Relaxed surfaces of HfTi4N4 (C2/m)

Miller indices refer to the conventional cell with roughly a = 10.1 Å, b = 3.0 Å, c = 7.4 Å, beta = 119.5°. A slab's termination, or an adsorbate's site, needn't be the most stable one. Unless it was free, the lattice is the bulk crystal's, which may come from another functional.

A (31-2) slab (5 Hf, 20 N and 20 Ti atoms), relaxed in r2SCAN:
45
Lattice="6.7657 0 0 -0.0488 6.8125 0 0 0 23.7799" pbc="T T F"
N 2.073 0.752 7.488
N 6.029 2.114 7.491
N 0.69 4.748 7.504
N 4.632 6.079 7.506
Hf -0.029 6.808 7.593
Ti 4.07 1.22 7.719
Ti 1.271 2.749 7.705
Ti 5.473 4.15 7.702
Ti 2.627 5.572 7.674
Ti 2.035 0.72 9.662
Hf 6.073 2.047 9.744
N 1.376 2.742 9.728
N 5.37 4.132 9.697
Ti 4.695 6.161 9.743
N -0.036 6.786 9.727
N 4.007 1.356 9.761
Ti 3.344 3.339 9.804
Ti 0.652 4.797 9.756
Ti 1.333 2.824 11.801
Ti 6.761 0.015 11.9
Ti 4.056 1.388 11.88
N 6.095 2.024 11.93
N 3.309 3.402 11.894
Hf 5.384 4.108 11.89
N 0.692 4.814 11.886
N 4.672 6.192 11.85
Ti 2.669 5.391 11.979
N 0.044 0.047 14.019
Ti 6.073 2.055 14.037
Ti 3.349 3.418 14.024
Ti 0.657 4.877 13.975
Hf 4.694 6.168 14.036
Ti 2.016 0.683 14.118
N 4.038 1.43 14.053
N 5.398 4.083 14.083
N 2.626 5.473 14.052
Ti 6.746 0.183 16.061
Ti 1.375 2.644 16.106
Ti 5.295 4.066 16.078
Ti 2.731 5.467 16.075
Hf 4.031 1.407 16.187
N 1.977 0.651 16.292
N 6.136 2.136 16.274
N 3.312 3.467 16.276
N 4.738 6.101 16.289

A (101) slab (5 Hf, 20 N and 20 Ti atoms), relaxed in r2SCAN:
45
Lattice="3.0579 0 0 0 15.222 0 0 0 23.6556" pbc="T T F"
N 0 3.13 7.502
N 0 6.116 7.526
N 0 12.176 7.472
N 0 15.209 7.516
Hf 1.529 1.588 7.586
Ti 1.529 10.835 7.648
Ti 1.529 7.422 7.669
Ti 1.529 13.716 7.692
Ti 1.529 4.604 7.778
N 1.529 7.645 9.632
Ti 0 0.059 9.703
N 1.529 1.543 9.678
Ti 0 2.98 9.722
Ti 0 6.193 9.709
Ti 0 9.152 9.746
N 1.529 10.637 9.671
Hf 0 12.231 9.742
N 1.529 13.802 9.718
N 0 3.082 11.742
Ti 1.529 1.612 11.794
N 0 6.047 11.798
Hf 1.529 7.635 11.828
Ti 1.529 10.688 11.773
Ti 1.529 4.582 11.882
N 0 9.223 11.857
N 0 12.188 11.914
Ti 1.529 13.658 11.862
N 1.529 1.468 13.937
Hf 0 3.039 13.914
Ti 0 6.118 13.91
Ti 0 9.077 13.947
Ti 0 12.289 13.933
N 1.529 4.633 13.984
N 1.529 7.625 14.024
N 1.529 13.727 13.977
Ti 0 15.211 13.953
Ti 1.529 10.666 15.877
Ti 1.529 1.554 15.963
Ti 1.529 4.435 16.007
Ti 1.529 7.847 15.986
N 0 0.061 16.14
N 0 9.154 16.13
Hf 1.529 13.682 16.069
N 0 3.094 16.183
N 0 12.14 16.154

A (201) slab (4 Hf, 16 N and 16 Ti atoms), relaxed in r2SCAN:
36
Lattice="3.0579 0 0 1.5289 10.8721 0 0 0 26.2865" pbc="T T F"
Ti 1.529 8.477 7.688
N 3.058 7.181 7.784
N 3.058 4.313 8.33
Ti 1.529 5.792 8.347
Hf 1.529 2.831 8.696
N 3.058 1.261 8.909
Ti 3.058 10.726 9.243
N 1.529 9.196 9.504
Ti 3.058 7.766 9.887
Ti 3.058 4.574 10.531
N 1.529 3.172 10.77
Ti 3.058 1.715 11.075
N 1.529 0.27 11.315
Hf 1.529 9.62 11.645
N 3.058 8.052 11.957
Ti 1.529 6.597 12.289
N 3.058 5.118 12.488
Ti 1.529 3.684 12.807
Ti 1.529 0.561 13.48
N 1.529 9.999 13.799
Ti 3.058 8.52 13.997
N 1.529 7.066 14.33
Hf 3.058 5.497 14.642
N 1.529 3.974 14.972
Ti 3.058 2.53 15.212
N 1.529 1.072 15.517
Ti 1.529 10.543 15.756
Ti 1.529 7.351 16.4
N 3.058 5.921 16.783
Ti 1.529 4.391 17.043
N 3.058 2.984 17.377
Hf 1.529 1.414 17.59
Ti 3.058 9.325 17.939
N 1.529 10.804 17.956
N 1.529 7.936 18.502
Ti 3.058 6.64 18.599
